Relaxed structures: amorphous SiO2/HfO2 with an oxide layer of 75% Al and 25% Ra

Each slab has the added oxide between SiO2 below and HfO2 above. Learned potentials melted, quenched and relaxed it. DFT then relaxed only its middle, for up to 12 steps.

A slab (Al6Hf24O107Ra2Si24), relaxed in r2SCAN:
163
Lattice="10.5 0 0 0 10.5 0 0 0 29" pbc="T T F"
O 7.549 8.555 5.274
O 10.416 8.448 5.411
O 9.002 6.321 5.455
O 5.518 10.246 5.619
O 6.22 2.295 5.806
Si 8.935 7.883 5.815
O 3.552 1.296 5.916
O 8.865 1.651 5.999
O 2.268 9.375 6.027
O 0.997 1.225 6.144
O 2.024 6.709 6.068
O 0.493 4.634 6.214
Si 5.123 1.172 6.296
O 8.237 4.099 6.265
Si 1.264 8.144 6.315
Si 6.49 9.203 6.353
Si 2.34 0.419 6.55
Si 7.66 2.62 6.518
Si 9.44 5.14 6.484
Si 1.809 5.321 6.934
Si 10.136 1.412 6.969
O 3.163 4.462 7.237
O 5.609 8.139 7.209
O 8.773 8.165 7.424
O 7.305 10.165 7.401
O 9.89 0.076 7.847
O 5.156 1.197 7.934
O 0.75 8.021 7.864
O 10.246 2.674 7.998
O 9.471 5.821 7.961
O 7.465 2.416 8.122
Si 8.641 9.618 8.126
O 2.434 0.303 8.16
O 1.423 5.681 8.487
O 5.323 3.706 8.634
Si 4.047 4.688 8.629
O 4.529 6.225 8.64
Si 0.167 6.698 8.66
Si 5.025 7.752 8.685
Si 6.013 2.256 8.831
O 3.753 8.69 9.101
Si 9.698 3.002 9.473
Si 2.928 10.002 9.519
O 8.358 9.101 9.636
O 8.616 4.207 9.714
O 6.127 7.888 9.828
O 3.302 4.293 10.049
O 10.415 7.404 10.135
O 9.152 1.681 10.228
O 6.302 1.664 10.263
O 0.508 3.491 10.275
O 1.687 9.402 10.35
O 3.825 0.411 10.538
Si 7.532 8.046 10.569
O 7.78 6.377 11.11
Si 0.42 8.738 11.077
Si 8.212 4.785 11.178
O 9.989 10.088 11.335
Si 9.498 1.057 11.714
Si 6.716 2.194 11.716
O 7.017 3.772 11.666
Si 3.14 4.005 11.659
Si 0.323 3.65 11.881
O 3.174 2.394 11.996
O 7.572 8.623 12.04
Si 4.02 1.006 12.06
O 9.502 4.582 12.155
O 1.677 4.377 12.326
O 7.97 1.352 12.387
O 0.016 2.125 12.425
O 4.223 4.865 12.446
O 5.483 1.655 12.596
O 0.525 8.206 12.579
Al 7.259 7.199 13.083
O 3.762 10.334 13.135
O 5.436 7.563 13.173
Al 5.059 5.859 13.542
O 6.828 5.524 13.662
Al 9.856 8.71 13.776
O 9.287 10.371 13.927
O 8.721 7.37 14.039
Al 4.765 9.044 13.968
Hf 7.551 0.754 14.548
O 6.146 9.986 14.492
O 7.41 2.765 15.166
O 4.88 5.609 15.269
O 3.835 8.398 15.275
O 10.291 8.671 15.513
O 0.176 1.617 15.56
Hf 6.823 4.713 15.611
O 9.006 4.781 15.654
Al 10.075 10.444 15.945
Hf 9.302 6.777 15.979
Ra 3.01 0.614 16.075
Al 3.928 6.889 16.169
O 8.422 0.526 16.316
Hf 9.366 2.829 16.394
O 2.388 6.114 16.39
O 7.382 6.563 16.448
O 0.393 10.405 17.522
O 5.106 0.339 17.615
O 6.092 4.467 17.558
O 10.415 6.663 17.598
O 0.17 3.805 17.663
O 4.805 7.169 17.73
Hf 1.674 5.255 17.95
O 8.408 2.67 18.134
O 3.212 3.941 18.217
Hf 6.715 6.411 18.417
O 8.011 7.937 18.681
O 2.661 1.248 18.763
Ra 7.735 0.121 18.948
Hf 4.859 3.834 19.119
O 8.243 5.387 19.244
Hf 1.09 0.17 19.279
Hf 4.308 0.296 19.331
O 2.41 6.41 19.308
O 2.79 9.28 19.316
Hf 9.55 3.696 19.412
Hf 9.677 7.142 19.435
Hf 3.861 7.618 19.51
O 0.081 1.916 19.919
O 5.407 2.031 19.884
O 0.204 5.361 19.912
O 5.367 5.662 19.88
O 0.079 8.913 19.922
O 5.408 9.029 19.947
O 4.128 0.243 21.572
O 9.378 0.242 21.563
O 4.122 3.746 21.574
O 9.375 3.75 21.564
O 4.124 7.243 21.573
O 9.375 7.242 21.563
O 1.405 0.239 21.762
O 6.652 0.241 21.764
O 1.402 3.738 21.765
O 6.649 3.742 21.768
O 1.402 7.238 21.767
O 6.651 7.241 21.769
Hf 0.292 1.987 22.047
Hf 0.292 8.987 22.048
Hf 5.54 1.99 22.057
Hf 0.289 5.488 22.05
Hf 5.537 5.492 22.059
Hf 5.54 8.992 22.057
Hf 8.129 0.239 23.149
Hf 2.875 0.237 23.155
Hf 2.873 3.737 23.158
Hf 8.127 3.741 23.151
Hf 2.874 7.237 23.158
Hf 8.128 7.239 23.152
O 4.17 1.991 23.529
O 9.422 1.993 23.517
O 4.168 5.492 23.532
O 9.421 5.493 23.524
O 4.17 8.99 23.528
O 9.422 8.99 23.52
O 1.728 1.986 23.579
O 6.983 1.99 23.578
O 1.727 5.486 23.58
O 6.98 5.491 23.582
O 1.728 8.989 23.579
O 6.982 8.992 23.58

A slab (Al6Hf24O107Ra2Si24), relaxed in r2SCAN:
163
Lattice="10.5 0 0 0 10.5 0 0 0 29" pbc="T T F"
O 5.884 4.93 5.289
O 6.747 2.186 5.375
O 7.482 9.965 5.441
O 4.007 6.961 5.573
O 6.456 7.503 5.587
O 4.28 2.982 5.738
O 2.08 8.963 5.781
O 2.395 1.121 5.857
Si 5.82 3.424 5.945
O 1.711 3.65 5.941
O 1.597 6.34 5.91
Si 5.43 6.338 6.016
Si 7.099 0.85 6.242
Si 2.645 7.499 6.263
O 8.898 7.745 6.3
Si 7.484 8.54 6.253
Si 2.865 2.581 6.378
O 9.919 5.189 6.36
Si 1.023 4.974 6.552
Si 1.762 10.338 6.612
O 0.201 0.15 6.941
O 5.765 0.5 7.141
Si 9.241 6.435 7.19
O 8.332 1.097 7.261
O 6.34 3.605 7.486
O 5.428 6.012 7.631
O 7.07 8.876 7.801
O 7.943 5.783 7.881
O 2.886 7.628 7.867
O 3.097 2.569 7.977
Si 9.657 0.679 8.072
O 2.472 10.2 8.055
O 1.308 4.886 8.154
Si 6.574 5.019 8.268
O 10.321 6.966 8.311
Si 6.027 9.979 8.392
Si 3.154 8.936 8.789
O 10.076 2.051 8.866
O 4.735 9.194 8.919
Si 0.55 5.837 9.218
O 9.369 10.043 9.178
Si 3.231 3.087 9.512
O 6.818 0.099 9.647
O 3.568 4.663 9.735
O 6.553 4.698 9.826
O 9.879 4.983 9.94
O 1.752 2.92 10.187
O 2.298 8.947 10.173
Si 0.402 2.072 10.285
O 1.582 6.316 10.337
Si 8.172 9.854 10.28
O 4.33 2.295 10.364
Si 3.079 5.83 10.748
O 7.912 8.411 10.815
O 0.82 0.628 10.936
O 4.079 6.992 10.984
Si 6.738 4.163 11.325
Si 1.996 10.033 11.316
O 10.006 2.859 11.44
Si 9.636 4.472 11.431
O 8.49 0.401 11.542
O 6.9 2.564 11.484
O 3.338 0.224 11.764
Al 4.535 1.43 11.851
O 8.135 4.759 11.904
O 5.565 4.733 12.221
Si 7.307 1.211 12.289
O 2.759 5.035 12.297
Ra 5.96 7.894 12.303
O 5.903 0.425 12.387
O 0.052 5.248 12.49
O 1.48 9.351 12.725
Al 4.233 4.281 13.201
O 4.204 2.505 13.339
Si 1.382 4.981 13.335
O 7.888 1.48 13.791
Ra 0.15 1.456 13.919
O 1.495 3.597 14.055
Si 2.315 9.351 14.139
O 1.514 6.305 14.327
O 3.48 8.23 14.279
O 4.338 5.342 14.546
O 2.795 0.325 14.559
Al 3.236 6.577 14.81
Al 3.937 1.616 14.905
O 1.059 9.015 15.188
O 5.471 1.101 15.53
Hf 7.376 1.068 15.693
O 9.491 6.381 15.947
Hf 0.706 7.376 16.106
O 8.233 9.818 16.091
O 8.796 2.325 16.312
O 3.252 2.453 16.294
O 2.653 6.58 16.486
Al 8.981 3.235 17.721
O 10.164 4.566 17.708
Hf 8.756 6.177 17.732
O 9.761 8.054 17.741
O 7.12 0.764 17.944
O 7.6 4.391 18.025
O 7.163 7.69 17.975
Hf 8.17 9.465 17.994
O 1.708 0.662 18.096
Hf 3.076 2.358 18.147
O 1.705 8.175 18.057
O 2.37 4.403 18.365
Hf 3.07 6.407 18.398
Al 2.831 9.672 18.665
O 4.081 0.474 18.819
O 4.898 2.881 18.904
O 4.901 5.85 18.908
O 4.056 8.283 18.898
O 9.826 2.553 19.143
Hf 5.908 1.041 19.466
Hf 6.207 4.333 19.496
Hf 0.668 4.425 19.457
O 9.858 6.225 19.517
Hf 5.878 7.687 19.545
O 9.667 9.858 19.454
Hf 0.441 0.956 19.609
Hf 0.328 8.035 19.555
O 6.769 9.57 19.895
O 1.762 2.589 20.044
O 1.814 6.277 20.016
O 7.093 2.607 20.129
O 7.08 6.123 20.13
O 1.764 9.629 20.121
O 0.592 0.896 21.695
O 5.843 0.894 21.697
O 0.588 4.384 21.705
O 5.839 4.383 21.699
O 0.591 7.882 21.694
O 5.842 7.884 21.692
O 3.117 0.887 21.886
O 8.367 0.89 21.893
O 3.113 4.383 21.899
O 8.364 4.387 21.902
O 3.113 7.88 21.883
O 8.364 7.888 21.89
Hf 1.997 2.634 22.185
Hf 7.249 2.638 22.187
Hf 1.996 6.131 22.184
Hf 7.249 6.136 22.181
Hf 2.001 9.634 22.172
Hf 7.251 9.638 22.18
Hf 4.583 0.883 23.276
Hf 9.836 0.888 23.28
Hf 4.584 4.382 23.282
Hf 9.832 4.386 23.288
Hf 4.581 7.881 23.271
Hf 9.833 7.887 23.277
O 5.872 6.135 23.648
O 0.624 9.638 23.639
O 5.872 9.635 23.644
O 0.625 2.634 23.659
O 3.433 2.63 23.711
O 5.873 2.636 23.656
O 8.685 2.636 23.715
O 0.623 6.138 23.656
O 3.434 6.137 23.708
O 8.683 6.142 23.71
O 3.434 9.632 23.697
O 8.685 9.637 23.708

A slab (Al6Hf24O107Ra2Si24), relaxed in r2SCAN:
163
Lattice="10.5 0 0 0 10.5 0 0 0 29" pbc="T T F"
O 0.84 8.941 5.318
O 9.098 7.178 5.56
O 5.346 7.885 5.637
O 3.725 9.862 5.581
O 8.989 4.465 5.822
O 6.382 10.398 5.772
O 1.665 0.791 5.885
O 8.192 1.866 5.977
O 2.261 3.598 6.049
O 4.191 5.452 6.013
O 6.791 5.821 6.038
Si 2.143 9.735 6.022
Si 9.937 8.491 6.097
Si 5.168 9.394 6.205
O 8.937 9.77 6.186
Si 8.383 5.905 6.307
Si 5.375 6.476 6.435
Si 7.77 0.373 6.485
Si 1.586 2.216 6.647
Si 9.028 3.075 6.674
Si 2.922 4.879 6.841
O 0.037 2.566 6.853
O 1.899 6.135 7.08
O 2.336 8.826 7.383
O 10.449 7.977 7.551
O 5.347 9.317 7.833
O 8.534 5.994 7.932
Si 1.474 7.513 7.86
O 2.355 1.893 8.033
O 5.153 6.781 8.033
O 7.542 0.557 8.081
O 8.458 3.424 8.172
O 3.437 4.273 8.272
Si 5.214 8.133 8.948
Si 8.52 4.809 9.042
Si 2.932 2.97 9.087
O 9.821 1.474 9.258
O 1.717 7.122 9.409
Si 8.343 0.831 9.456
O 7.22 5.183 9.919
O 6.579 8.012 9.897
O 1.526 2.966 9.974
O 4.037 8.096 10.011
O 8.706 9.829 9.953
O 9.697 4.591 10.158
Si 0.52 1.727 10.325
O 4.043 3.105 10.274
O 1.315 0.339 10.562
O 7.356 1.509 10.556
Si 2.772 7.269 10.637
Si 7.739 8.915 10.813
Al 7.25 6.511 10.993
O 3.313 5.746 11.165
O 8.521 7.641 11.328
Si 3.924 4.207 11.506
O 10.177 2.326 11.632
Si 9.702 3.951 11.668
O 2.121 8.353 11.658
O 6.787 9.781 11.78
Si 1.73 9.95 11.92
Si 6.852 0.914 12.033
O 5.37 4.179 12.227
O 8.187 3.972 12.28
O 2.967 0.24 12.542
O 5.464 1.475 12.574
O 2.98 3.364 12.576
O 0.288 4.64 12.601
O 6.761 6.191 12.616
O 0.377 10.058 12.794
Si 6.801 4.617 12.895
O 8.063 1.119 13.075
Al 3.811 1.611 13.136
Al 1.516 3.869 13.562
Hf 9.881 0.939 13.767
O 0.834 2.331 14.195
O 6.884 4.228 14.476
O 3.5 1.985 14.805
O 2.045 4.76 14.938
O 9.69 10.137 15.337
O 9.062 1.942 15.561
O 1.941 10.332 15.56
Hf 8.316 3.748 15.829
O 9.511 5.239 15.869
Hf 1.877 1.925 16.017
O 4.114 7.983 16.048
Ra 4.611 3.932 16.072
O 0.551 7.525 16.117
Ra 8.043 7.613 16.3
Al 3.408 9.577 16.295
Hf 0.963 5.585 16.466
Al 0.727 9.214 16.524
Si 9.339 0.592 16.704
O 4.837 10.47 16.674
O 0.965 3.52 17.081
O 0.319 1.172 17.203
O 3.013 5.941 17.312
O 5.656 6.142 17.264
Si 4.294 7.032 17.322
O 7.233 3.825 17.409
O 7.961 0.975 17.546
O 9.728 9.57 17.586
O 2.196 9.244 17.652
O 2.928 2.139 17.843
Hf 5.976 0.167 18.246
O 7.157 9.027 18.483
Al 6.392 5.02 18.605
O 0.722 5.826 18.562
O 7.871 6.092 18.593
O 5.771 2.176 18.652
O 4.135 7.668 18.814
Hf 0.703 2.374 18.935
O 4.529 4.485 19.126
Hf 7.968 2.406 19.345
O 9.643 3.668 19.271
Hf 2.662 5.816 19.37
O 4.418 0.195 19.522
O 9.675 1.105 19.537
Hf 3.963 2.443 19.503
Hf 2.872 9.4 19.503
Hf 8.801 9.648 19.452
Hf 9.448 5.894 19.651
O 9.548 7.835 19.834
O 1.849 0.705 19.938
O 2.013 3.873 19.929
O 7.222 0.58 20.048
O 7.048 4.102 20.037
O 1.952 7.612 20.073
O 3.121 2.356 21.611
O 8.37 2.367 21.603
O 3.123 5.862 21.61
O 8.373 5.853 21.603
O 3.119 9.358 21.611
O 8.367 9.355 21.602
O 0.595 2.36 21.797
O 5.843 2.36 21.797
O 0.598 5.861 21.802
O 5.846 5.859 21.795
O 0.593 9.36 21.797
O 5.842 9.36 21.798
Hf 1.712 0.61 22.093
Hf 6.959 0.61 22.086
Hf 1.715 4.109 22.093
Hf 6.966 4.109 22.088
Hf 1.714 7.611 22.095
Hf 6.962 7.61 22.085
Hf 4.381 2.358 23.193
Hf 9.628 2.359 23.187
Hf 4.383 5.858 23.191
Hf 9.627 5.857 23.189
Hf 4.377 9.358 23.194
Hf 9.626 9.358 23.186
O 0.276 0.609 23.615
O 3.086 0.608 23.565
O 5.529 0.609 23.618
O 8.336 0.611 23.551
O 0.28 4.107 23.617
O 3.092 4.111 23.563
O 5.533 4.108 23.616
O 8.339 4.111 23.564
O 0.278 7.611 23.618
O 3.089 7.611 23.567
O 5.531 7.608 23.614
O 8.337 7.606 23.555

A slab (Al6Hf24O107Ra2Si24), relaxed in r2SCAN:
163
Lattice="10.5 0 0 0 10.5 0 0 0 29" pbc="T T F"
O 9.739 0.756 5.313
O 1.187 9.284 5.443
O 9.006 8.667 5.641
O 8.738 3.546 5.74
O 8.251 6.157 5.724
Si 10.173 9.781 5.899
O 3.973 8.956 6.042
O 2.245 6.961 6.1
O 6.047 0.08 6.158
Si 9.345 2.083 6.224
O 5.645 2.652 6.25
O 3.972 4.904 6.249
O 6.487 8.022 6.311
Si 2.411 8.58 6.315
Si 8.047 7.609 6.438
Si 8.325 4.835 6.662
Si 5.438 9.182 6.717
O 3.032 2.526 6.767
O 0.265 2.458 6.89
Si 4.377 3.445 6.881
Si 6.451 1.424 6.962
Si 2.793 5.747 7.028
O 8.058 1.578 7.084
Si 1.647 2.975 7.522
O 1.712 4.614 7.5
O 6.914 4.845 7.508
O 10.213 9.863 7.52
O 9.506 5.06 7.774
O 2.159 9.079 7.85
O 8.411 7.379 8.047
O 3.34 6.514 8.341
O 4.755 3.789 8.441
O 0.404 7.352 8.444
O 5.422 9.258 8.361
O 5.941 1.275 8.495
Si 0.667 8.96 8.464
Si 9.608 6.411 8.672
Si 6.05 4.673 8.889
O 1.731 2.239 8.951
Si 5.842 10.439 9.368
O 5.483 6.013 9.64
Si 3.957 6.595 9.805
O 7.009 3.909 9.955
O 0.453 9.384 10.03
O 9.506 6.046 10.241
O 3.678 8.11 10.199
O 7.196 10.196 10.21
O 10.467 3.581 10.268
O 4.703 0.09 10.446
Si 1.164 2.484 10.438
O 3.121 5.67 10.861
O 0.608 1.205 11.201
Si 9.953 4.808 11.18
Si 3.987 9.339 11.203
O 2.295 3.218 11.366
Si 7.311 3.519 11.494
Si 0.183 10.142 11.46
O 7.681 1.942 11.639
Si 7.616 0.288 11.659
O 2.729 10.169 11.691
O 9.104 10.217 11.826
Si 2.308 4.748 11.873
O 8.664 4.32 12.027
O 0.754 5.25 12.119
O 4.91 8.627 12.3
O 6.112 3.927 12.465
O 0.749 9.579 12.898
O 6.749 10.469 12.992
Al 2.23 0.108 13.274
O 3.163 4.711 13.295
Al 4.814 3.609 13.531
Al 5.386 9.499 13.688
O 4.608 1.994 13.872
O 1.526 1.419 14.188
O 3.7 10.123 14.236
O 3.94 6.957 14.682
Ra 7.842 1.748 14.788
Si 3.559 5.413 14.836
Ra 0.617 7.72 14.895
O 4.823 4.459 15.052
Al 4.177 1.032 15.225
O 8.63 8.023 15.158
O 5.858 8.946 15.255
Al 1.11 1.318 15.85
Al 5.211 7.477 15.773
O 2.398 5.334 15.933
O 9.999 0.615 15.998
O 6.573 6.281 15.966
Si 8.139 6.825 16.022
O 9.308 5.676 16.088
O 5.627 1.095 16.239
O 2.842 1.064 16.383
O 4.625 7.155 17.469
O 0.897 1.688 17.73
O 7.963 1.662 17.714
O 0.861 6.875 17.744
O 8.034 7.024 17.729
O 7.939 9.645 17.846
Hf 6.272 0.349 17.93
O 0.867 4.353 17.93
O 4.414 4.542 17.942
O 0.95 9.593 17.879
Hf 9.621 0.417 18.008
O 7.836 4.439 17.968
Hf 2.524 5.59 17.977
O 4.375 9.883 18.013
Hf 9.698 5.606 18.127
Hf 6.161 5.677 18.084
Hf 2.559 0.305 18.239
O 5.927 1.892 19.208
Hf 7.886 2.977 19.328
Hf 4.465 8.298 19.322
O 2.815 1.892 19.42
Hf 0.872 2.977 19.38
O 2.77 7.099 19.372
Hf 0.904 8.183 19.361
Hf 7.962 8.303 19.387
Hf 4.404 3.208 19.462
O 6.179 7.072 19.524
O 9.656 1.819 19.558
O 9.66 7.05 19.626
O 9.637 4.305 19.821
O 2.606 4.392 19.82
O 6.214 9.601 19.807
O 9.677 9.59 19.79
O 6.152 4.368 19.865
O 2.635 9.55 19.889
O 0.891 3.193 21.5
O 4.416 3.193 21.502
O 7.904 3.191 21.505
O 0.906 8.443 21.498
O 4.426 8.445 21.495
O 7.916 8.442 21.5
O 0.907 0.471 21.691
O 4.412 0.472 21.689
O 7.91 0.472 21.698
O 0.908 5.718 21.698
O 4.414 5.72 21.699
O 7.91 5.721 21.704
Hf 2.659 4.612 21.982
Hf 6.162 4.607 21.991
Hf 9.656 4.606 21.988
Hf 2.66 9.862 21.975
Hf 6.162 9.858 21.979
Hf 9.658 9.857 21.981
Hf 0.903 1.944 23.083
Hf 4.408 1.943 23.084
Hf 7.906 1.944 23.09
Hf 0.912 7.196 23.084
Hf 4.417 7.198 23.083
Hf 7.914 7.198 23.09
O 2.651 3.243 23.45
O 2.667 8.496 23.447
O 2.657 0.803 23.501
O 6.154 0.797 23.506
O 9.659 0.798 23.508
O 6.156 3.24 23.468
O 9.65 3.241 23.466
O 2.663 6.056 23.507
O 6.161 6.052 23.515
O 9.665 6.05 23.512
O 6.167 8.494 23.458
O 9.663 8.493 23.461

A slab (Al6Hf24O107Ra2Si24), relaxed in r2SCAN:
163
Lattice="10.5 0 0 0 10.5 0 0 0 29" pbc="T T F"
O 8.508 2.124 5.52
O 8 7.351 5.531
O 0.157 7.94 5.487
O 2.84 7.321 5.57
O 0.565 1.267 5.675
O 5.411 6.386 5.735
O 2.162 9.77 5.684
O 5.884 2.443 5.76
O 3.276 1.653 5.891
O 7.429 4.682 5.888
O 9.048 9.944 5.886
Si 1.643 8.293 6.067
Si 9.2 8.319 6.137
Si 9.534 1 6.153
Si 7.337 3.072 6.194
Si 6.974 6.236 6.207
Si 1.981 0.748 6.3
Si 3.934 6.487 6.429
Si 4.66 1.943 6.709
O 3.195 5.057 6.654
O 4.979 0.571 7.525
O 9.196 7.953 7.74
O 1.437 8.235 7.664
O 9.583 1.3 7.756
O 7.467 2.858 7.801
O 4.41 3.12 7.798
O 7.012 6.582 7.808
O 1.915 0.639 7.945
Si 3.121 4.091 7.942
O 4.149 7.168 7.871
O 1.792 3.168 8.074
O 7.395 0.229 8.371
Si 8.22 1.629 8.56
Si 5.835 0.018 8.778
Si 8.152 7.243 8.768
O 5.684 8.89 8.888
Si 1.863 1.843 9.037
O 3.279 4.999 9.235
Si 4.382 8.02 9.169
Si 1.588 8.526 9.257
O 3.143 8.955 9.488
O 8.436 5.936 9.725
O 5.926 4.928 9.948
O 8.008 8.399 9.934
O 0.753 9.745 9.856
O 0.589 1.778 10.022
O 3.229 1.954 9.968
O 8.065 2.127 10.086
O 5.347 0.47 10.205
O 1.211 7.247 10.219
Si 4.381 5.174 10.356
O 4.458 6.92 10.466
Si 7.276 5.431 10.758
O 9.198 0.061 10.939
Si 0.278 0.428 10.882
Si 4.412 1.499 11.049
Si 8.678 9.072 11.24
O 5.708 2.483 11.471
Si 7.347 2.62 11.454
O 7.777 4.178 11.622
O 3.858 4.476 11.662
O 6.852 6.618 11.771
Si 0.975 7.645 11.821
O 9.892 8.189 11.859
Al 5.255 7.259 12.047
O 2.147 8.663 12.18
O 0.932 0.527 12.329
O 3.682 0.847 12.296
O 5.125 8.936 12.387
O 7.689 9.248 12.531
O 8.098 1.94 12.739
Al 2.43 10.234 12.887
O 0.878 6.551 12.992
O 4.563 6.291 13.313
Si 6.275 9.604 13.265
Al 3.837 4.6 13.396
O 6.215 0.629 13.757
Si 7.561 1.473 14.192
O 2.353 4.663 14.28
Ra 8.859 7.179 14.333
O 4.806 3.598 14.431
Al 1.746 6.271 14.521
O 2.46 10.142 14.633
O 6.271 8.755 14.672
O 6.717 5.732 14.953
O 2.988 7.457 15.03
O 7.327 2.741 15.178
Hf 5.075 6.984 15.154
O 8.438 0.59 15.254
Ra 1.481 2.12 15.526
Hf 5.983 4.129 15.826
O 0.522 6.413 15.791
Al 2.926 9.097 15.992
O 4.654 5.631 16.535
Al 6.153 9.225 16.457
O 4.577 8.438 16.624
O 7.008 7.787 16.817
O 6.026 0.346 16.951
Hf 7.87 1.515 17.071
O 3.007 0.038 17.152
O 9.413 2.788 17.337
O 3.051 2.795 17.529
O 6.055 2.776 17.537
O 2.245 8.164 17.477
O 9.601 8.165 17.574
Hf 0.657 6.884 17.734
Hf 4.389 1.265 17.957
O 7.016 5.199 18.094
Hf 3.829 6.746 18.092
Hf 8.052 6.898 18.194
O 8.494 0.202 18.324
O 2.139 5.575 18.257
O 9.71 5.588 18.466
Hf 9.596 3.693 19.085
O 0.828 0.04 19.155
Hf 2.752 3.867 19.177
O 4.434 5.195 19.235
Hf 2.54 9.514 19.201
Hf 6.057 3.941 19.279
Hf 9.711 9.451 19.265
O 4.079 0.198 19.501
O 0.896 3.079 19.61
O 0.8 7.949 19.643
O 4.015 7.931 19.595
O 4.425 2.703 19.676
O 7.833 2.905 19.674
O 7.995 7.994 19.73
O 2.592 3.976 21.346
O 6.089 3.983 21.343
O 9.59 3.977 21.341
O 2.593 9.225 21.345
O 6.09 9.232 21.341
O 9.587 9.228 21.342
O 2.59 1.447 21.537
O 6.089 1.455 21.535
O 9.591 1.45 21.537
O 2.59 6.697 21.539
O 6.09 6.705 21.542
O 9.59 6.7 21.532
Hf 0.841 2.564 21.827
Hf 4.339 2.568 21.826
Hf 7.84 2.569 21.824
Hf 0.84 7.814 21.824
Hf 4.338 7.817 21.829
Hf 7.84 7.819 21.825
Hf 2.589 5.228 22.93
Hf 6.089 5.231 22.93
Hf 9.589 5.23 22.924
Hf 2.589 10.478 22.929
Hf 6.089 10.482 22.925
Hf 9.588 10.479 22.927
O 0.84 3.934 23.298
O 4.341 3.936 23.301
O 7.84 3.937 23.298
O 0.838 9.184 23.295
O 4.341 9.186 23.302
O 7.84 9.187 23.3
O 0.839 1.126 23.356
O 4.339 1.127 23.353
O 7.838 1.129 23.35
O 0.837 6.377 23.353
O 4.337 6.377 23.357
O 7.843 6.379 23.352

A slab (Al6Hf24O107Ra2Si24), relaxed in r2SCAN:
163
Lattice="10.5 0 0 0 10.5 0 0 0 29" pbc="T T F"
O 2.934 7.616 5.114
O 2.021 5.082 5.267
O 2.283 10.496 5.482
O 10.009 3.853 5.633
O 4.697 5.555 5.672
Si 3.159 6.142 5.798
O 1.854 2.555 5.887
O 7.084 4.106 5.888
Si 2.674 8.983 5.996
Si 1.091 3.98 6.066
O 6.705 0.15 6.246
O 9.384 10.019 6.442
Si 2.622 1.268 6.466
O 4.266 1.364 6.453
Si 8.585 3.684 6.479
Si 6.032 5.204 6.562
O 4.204 9.258 6.573
O 8.49 2.088 6.823
O 6.965 6.523 6.815
O 1.292 8.655 6.827
Si 5.177 0.056 6.852
Si 8.154 0.487 6.973
O 9.471 7.399 7.045
Si 10.236 8.835 7.238
O 2.877 6.383 7.385
O 1.141 4.42 7.632
O 8.774 4.814 7.659
Si 8.352 6.4 7.678
O 2.164 1.002 8.025
O 5.543 4.683 8.035
Si 2.068 5.465 8.448
O 5.476 10.496 8.415
O 8.065 0.122 8.552
O 10.206 9.215 8.819
O 6.342 2.359 9.135
O 8.272 6.838 9.226
Si 5.887 3.893 9.435
O 1.036 6.335 9.377
Si 2.463 1.324 9.56
O 3.091 5.092 9.639
Si 9.051 10.019 9.642
Si 5.566 1 9.653
O 2.079 2.872 9.781
O 3.991 1.206 9.96
O 6.845 4.82 10.338
O 9.599 0.745 10.521
O 4.726 3.577 10.537
Si 3.141 3.79 10.581
O 8.274 9.031 10.624
O 1.657 0.501 10.661
Si 8.621 7.46 10.685
O 6.156 0.403 11.016
Si 1.044 6.578 11
O 10.145 7.362 11.204
O 4.955 6.465 11.361
Si 0.341 0.749 11.545
O 2.408 7.334 11.503
Si 6.407 5.776 11.595
O 7.61 6.83 11.76
O 4.445 8.995 11.8
O 0.917 5.248 11.935
Si 3.922 7.5 12.105
O 2.827 3.444 12.155
Si 5.39 10.226 12.313
O 0.094 2.138 12.385
O 0.381 9.99 12.545
O 4.373 0.82 12.954
O 6.352 4.983 12.972
Al 3.659 2.308 13.264
O 6.499 9.726 13.345
O 7.37 2.623 13.445
Hf 1.071 3.974 13.434
Al 9.052 2.222 13.497
O 3.969 7.182 13.709
Si 6.367 3.755 13.991
O 4.775 3.314 14.142
Si 10.348 9.861 14.061
O 9.282 0.631 14.28
O 9.883 3.537 14.304
O 9.437 8.579 14.322
O 2.377 2.57 14.499
Hf 7.619 9.227 14.948
O 1.749 4.938 15.141
O 1.08 10.07 15.089
O 6.408 7.74 15.398
O 6.54 4.302 15.484
Hf 4.506 7.53 15.567
O 4.074 9.6 15.621
O 6.835 0.401 15.825
Hf 3.475 3.663 15.942
Al 5.164 0.378 16.132
O 2.397 7.857 16.115
Al 2.341 9.593 16.183
Ra 0.287 1.879 16.302
Al 1.911 6.217 16.353
O 4.375 1.9 16.488
O 3.697 5.682 16.552
O 8.28 9.202 16.944
Al 6.815 3.886 17.098
O 7.507 2.297 17.505
O 2.262 0.158 17.627
O 2.647 3.27 17.735
O 8.142 4.711 17.779
Hf 7.614 0.258 17.946
O 1.102 6.287 17.855
O 5.175 7.38 17.915
O 5.316 10.492 17.879
O 5.406 4.237 18.144
O 10.441 3.513 18.151
O 9.608 0.642 18.401
Hf 3.711 1.406 18.481
Ra 8.426 7.087 18.451
Hf 4.345 5.738 18.764
Hf 8.678 3.144 18.994
Hf 5.063 8.831 19.327
O 0.371 8.824 19.518
Hf 1.19 3.79 19.578
O 6.949 9.62 19.611
Hf 1.221 7.066 19.681
Hf 0.504 0.323 19.803
O 2.647 5.263 19.827
O 2.171 1.875 19.873
O 3.297 7.832 19.895
O 3.99 10.345 19.911
O 7.641 1.571 19.991
O 4.921 2.181 20.101
O 10.435 5.489 20.193
O 7.803 4.434 20.328
O 10.186 2.221 20.373
O 5.063 5.764 20.688
Hf 6.023 0.578 21.033
Hf 6.03 3.827 21.105
O 7.518 7.212 21.31
O 5.446 8.689 21.543
O 1.919 10.497 21.541
O 1.554 3.853 21.667
O 1.773 7.113 21.681
O 9.93 10.472 21.665
Hf 3.13 1.861 21.803
Hf 8.769 5.541 21.921
O 9.815 7.331 21.919
Hf 8.736 1.718 21.956
O 4.178 3.679 21.956
Hf 3.073 5.474 21.981
Hf 3.361 8.898 21.99
O 4.357 0.322 22.228
O 6.713 2.36 22.192
O 9.425 3.637 22.16
O 7.429 0.134 22.324
Hf 8.432 8.84 22.326
O 6.86 5.053 22.701
Hf 5.987 6.917 22.78
O 3.991 7.064 23.041
Hf 0.737 0.07 23.254
Hf 0.561 3.686 23.361
Hf 0.676 7.224 23.38
O 1.949 1.902 23.466
O 9.945 1.72 23.648
O 2.03 8.949 23.62
O 1.942 5.328 23.689
O 9.966 5.511 23.701
O 7.262 8.044 23.731
O 10.003 8.981 23.805
